Relaxed crystal structures

CdGa2SiAs4 (I-4), relaxed in r2SCAN+rVV10:
{"group": "I-4", "cell": {"a": 5.693, "c": 11.417}, "sites": [["Ga", "2a", 0, 0, 0], ["Ga", "2c", 0, 0.5, 0.25], ["Si", "2b", 0, 0, 0.5], ["Cd", "2d", 0, 0.5, 0.75], ["As", "8g", 0.2473, 0.2697, 0.1191]]}

CdZn2BeTe4 (Pmn21), relaxed in r2SCAN+rVV10:
{"group": "Pmn2_1", "cell": {"a": 8.604, "b": 7.382, "c": 7.063}, "sites": [["Zn", "4b", 0.2519, 0.3321, 0], ["Cd", "2a", 0, 0.8398, 0.0008], ["Be", "2a", 0, 0.1751, 0.4984], ["Te", "4b", 0.2277, 0.3327, 0.3731], ["Te", "2a", 0, 0.1912, 0.8466], ["Te", "2a", 0, 0.8563, 0.3986]]}

CdZn2BeTe4 (Pmc21), relaxed in r2SCAN+rVV10:
{"group": "Pmc2_1", "cell": {"a": 8.626, "b": 7.384, "c": 14.077}, "sites": [["Be", "2a", 0, 0.6554, 0], ["Cd", "2b", 0.5, 0.662, 0], ["Zn", "4c", 0.2502, 0.1593, 0.0009], ["Be", "2b", 0.5, -0.0025, 0.2505], ["Cd", "2a", 0, -0.0059, 0.2514], ["Zn", "4c", 0.2517, 0.4973, 0.2508], ["Te", "2a", 0, 0.641, 0.1753], ["Te", "2b", 0.5, 0.6813, 0.199], ["Te", "4c", 0.2743, 0.1611, 0.1886], ["Te", "2b", 0.5, 0.9869, 0.4245], ["Te", "2a", 0, 0.0248, 0.4507], ["Te", "4c", 0.2265, 0.5052, 0.4374]]}

CdZn2BeTe4 (I-4), relaxed in r2SCAN+rVV10:
{"group": "I-4", "cell": {"a": 6.083, "c": 12.154}, "sites": [["Zn", "2a", 0, 0, 0], ["Zn", "2c", 0, 0.5, 0.25], ["Be", "2b", 0, 0, 0.5], ["Cd", "2d", 0, 0.5, 0.75], ["Te", "8g", 0.2515, 0.275, 0.1149]]}
